Relaxed surfaces of Ga (Pnnm)

Miller indices refer to the conventional cell with roughly a = 6.3 Å, b = 6.6 Å, c = 2.8 Å. A slab's termination, or an adsorbate's site, needn't be the most stable one. Unless it was free, the lattice is the bulk crystal's, which may come from another functional.

A (100) slab (Ga18), relaxed in r2SCAN with the first 8 atoms held:
18
Lattice="2.8657 0 0 0 6.4934 0 0 0 31.4461" pbc="T T F"
Ga 0 4.059 12.056
Ga 1.433 0.812 13.18
Ga 1.433 3.247 14.17
Ga 1.433 5.681 15.161
Ga 0 2.435 16.285
Ga 0 0 17.276
Ga 0 4.059 18.266
Ga 1.433 0.812 19.391
Ga 1.428 1.31 7.275
Ga 1.426 3.682 8.158
Ga 2.86 5.885 8.569
Ga 1.432 2.328 10.38
Ga 2.864 0.026 11.056
Ga 1.433 3.29 20.377
Ga 0.001 5.68 21.163
Ga 1.434 1.656 22.469
Ga 1.435 4.175 23.158
Ga 0.001 6.395 24.041

A (110) slab (Ga18), relaxed in r2SCAN:
18
Lattice="2.8657 0 0 0 8.9851 0 0 0 27.0958" pbc="T T F"
Ga 0 6.836 7.552
Ga 0 4.318 8.278
Ga 1.433 2.056 8.728
Ga 1.433 8.424 9.255
Ga 1.433 5.766 10.181
Ga 0 3.329 11.134
Ga 0 0.687 11.198
Ga 1.433 6.516 12.637
Ga 1.433 4.092 13.548
Ga 0 8.585 13.548
Ga 1.433 1.669 14.459
Ga 0 7.498 15.898
Ga 0 4.855 15.962
Ga 1.433 2.419 16.914
Ga 1.433 8.746 17.841
Ga 1.433 6.128 18.368
Ga 0 3.866 18.818
Ga 0 1.349 19.543
